Relaxed structures from a DFT study of Hf(OEt)4 adsorbed on β-Si3N4(0001) with 6.0 F and 6.0 NH per nm²

They can include metastable forms and reference structures, such as a clean host or a free molecule. Learned potentials proposed many of the starting structures, and made any amorphous part.

A slab (C8F9H47HfN60O4Si45), relaxed in r2SCAN+rVV10 with the first 60 atoms held:
174
Lattice="13.1581 0 0 -6.5791 11.3953 0 0 0 32" pbc="T T F"
H 10.907 0.976 5
H 6.859 1.361 5
H 1.971 1.461 5
H 4.328 4.775 5
H 0.28 5.159 5
H 8.55 5.26 5
H -2.251 8.573 5
H 6.859 8.957 5
H 1.971 9.058 5
H 4.546 1.866 5.36
H -0.657 2.727 5.36
H 9.268 3.005 5.359
H -2.033 5.664 5.36
H 5.922 6.525 5.36
H 2.689 6.803 5.359
H 4.546 9.463 5.36
H -0.657 10.323 5.36
H -3.89 10.602 5.359
N 8.772 0 6.197
Si 10.487 0.212 6.197
Si 7.731 1.379 6.197
Si 1.52 2.207 6.197
N -0.203 2.392 6.197
N 4.609 2.426 6.197
N 8.752 2.779 6.197
N 2.193 3.798 6.197
Si 3.908 4.011 6.197
Si 1.152 5.177 6.197
Si 8.099 6.006 6.197
N -1.97 6.225 6.197
N 6.376 6.191 6.197
N 2.173 6.577 6.197
N -4.386 7.597 6.197
Si -2.672 7.809 6.197
Si 7.731 8.975 6.197
Si 1.52 9.804 6.197
N -0.203 9.989 6.197
N 4.609 10.023 6.197
N -4.406 10.375 6.197
N 4.386 0 7.649
N 10.985 1.02 7.649
N 1.97 1.372 7.649
N 6.782 1.406 7.649
Si 5.059 1.591 7.649
Si -1.152 2.42 7.649
Si 9.251 3.586 7.649
N -2.193 3.799 7.649
N 4.406 4.818 7.649
N 0.203 5.205 7.649
N 8.549 5.171 7.649
Si -1.52 5.389 7.649
Si 5.427 6.218 7.649
Si 2.672 7.384 7.649
N 4.386 7.597 7.649
N -2.173 8.617 7.649
N 1.97 8.969 7.649
N 6.782 9.003 7.649
Si 5.059 9.188 7.649
Si -1.152 10.017 7.649
Si -3.908 11.183 7.649
N 8.776 0.003 9.103
Si 10.495 0.201 9.095
Si 7.744 1.387 9.088
Si 1.512 2.215 9.089
N -0.218 2.391 9.104
N 4.624 2.419 9.1
N 8.755 2.799 9.107
N 2.198 3.802 9.107
Si 3.915 4.005 9.109
Si 1.159 5.183 9.09
Si 8.081 6.01 9.094
N -1.962 6.211 9.104
N 6.355 6.179 9.104
N 2.178 6.589 9.109
N 8.769 7.597 9.105
Si -2.673 7.797 9.091
Si 7.736 8.984 9.095
Si 1.514 9.809 9.088
N -0.214 9.983 9.1
N 4.624 10.015 9.102
N -4.404 10.391 9.102
N 10.966 1.02 10.543
N 1.999 1.404 10.53
N 6.796 1.377 10.53
Si 5.079 1.572 10.549
N 0.208 5.154 10.529
N 8.551 5.202 10.548
N -2.203 8.619 10.535
N 1.996 8.999 10.532
N 6.794 8.983 10.54
Si -1.16 2.408 10.573
Si 9.235 3.613 10.575
N 4.389 4.812 10.579
Si -1.505 5.385 10.57
Si 5.414 6.212 10.577
Si 2.668 7.403 10.575
N 4.383 7.598 10.635
Si 5.075 9.183 10.571
Si -1.16 9.996 10.563
Si -3.912 11.203 10.563
N 10.958 3.797 10.681
N -2.19 11.385 10.652
N -0.129 2.364 11.944
N 4.59 2.446 11.927
N -1.969 6.299 11.946
N -0.137 9.959 11.937
N -4.457 10.352 11.94
Si 10.483 0.215 11.987
Si 7.733 1.353 11.969
Si 1.559 2.233 11.972
N 8.67 2.762 11.954
Si 3.913 3.994 12.032
Si 1.145 5.157 11.973
Si 8.103 6.046 11.985
N 6.421 6.217 11.957
N 2.088 6.564 11.961
Si -2.694 7.83 11.981
Si 7.728 8.969 11.987
Si 1.552 9.84 11.961
N 4.599 10.07 11.957
N 8.784 0.016 12.119
N 2.205 3.818 12.132
N -4.385 7.614 12.136
H 4.55 1.879 12.764
H -0.592 2.61 12.811
H 9.169 2.997 12.803
H -1.971 5.765 12.806
H 5.938 6.652 12.75
H 2.184 7.1 12.821
H 4.546 9.491 12.792
H -0.599 10.207 12.802
H -4.031 10.648 12.809
F 6.773 1.309 13.246
F 2.075 1.406 13.236
F 0.175 5.128 13.238
F 2.061 9.043 13.237
F 10.932 1.074 13.254
H 6.35 3.838 13.307
F 8.611 5.218 13.256
F -2.223 8.669 13.255
F 6.798 8.972 13.272
O 4.428 4.623 13.488
F 4.447 7.217 13.86
C 5.712 4.236 14.092
H 0.081 7.654 14.229
H 6.163 5.161 14.459
H 5.039 2.33 14.863
H 0.913 3.1 14.869
Hf 3.38 5.993 15.056
O 1.851 7.13 15.1
C 5.518 3.244 15.211
C 0.535 7.593 15.226
O 2.426 4.345 15.447
H 6.503 2.979 15.603
H 0.563 8.613 15.629
H 2.808 1.683 15.671
H -0.36 5.693 15.691
C 1.478 3.379 15.771
H 4.92 3.656 16.023
C -0.3 6.695 16.115
H -1.312 7.096 16.213
C 2.113 2.14 16.375
H 0.751 3.8 16.48
H 1.346 1.403 16.624
O 4.41 6.231 16.654
H 0.141 6.623 17.112
H 2.656 2.396 17.286
C 4.452 6.285 18.057
H 4.177 4.171 18.39
H 2.675 5.102 18.375
H 5.503 6.288 18.369
H 4.012 7.232 18.392
C 3.721 5.116 18.689
H 3.757 5.186 19.779

The free adsorbate (C8H20HfO4), relaxed in r2SCAN+rVV10:
33
C8H20HfO4
Hf 0.06 -0.268 -0.439
C 0.981 0.194 3.271
C -0.219 -0.608 2.806
O -0.324 -0.607 1.411
H 1.055 0.181 4.361
H 1.901 -0.221 2.856
H 0.896 1.232 2.943
H -0.14 -1.645 3.156
H -1.14 -0.192 3.232
C 2.073 2.93 -1.272
C 2.708 1.629 -0.821
O 1.742 0.651 -0.563
H 1.404 3.315 -0.5
H 1.491 2.774 -2.182
H 2.837 3.684 -1.475
H 3.299 1.793 0.089
H 3.396 1.258 -1.591
C -0.047 -4.211 -0.657
C 0.176 -3.262 -1.819
O 0.149 -1.929 -1.401
H 0.732 -4.079 0.097
H -1.013 -4.018 -0.188
H -0.027 -5.249 -0.997
H -0.598 -3.413 -2.582
H 1.143 -3.469 -2.294
C -3.205 1.817 -0.022
C -2.487 1.601 -1.341
O -1.327 0.839 -1.171
H -3.485 0.86 0.42
H -2.557 2.343 0.682
H -4.11 2.41 -0.168
H -3.149 1.092 -2.052
H -2.216 2.567 -1.786
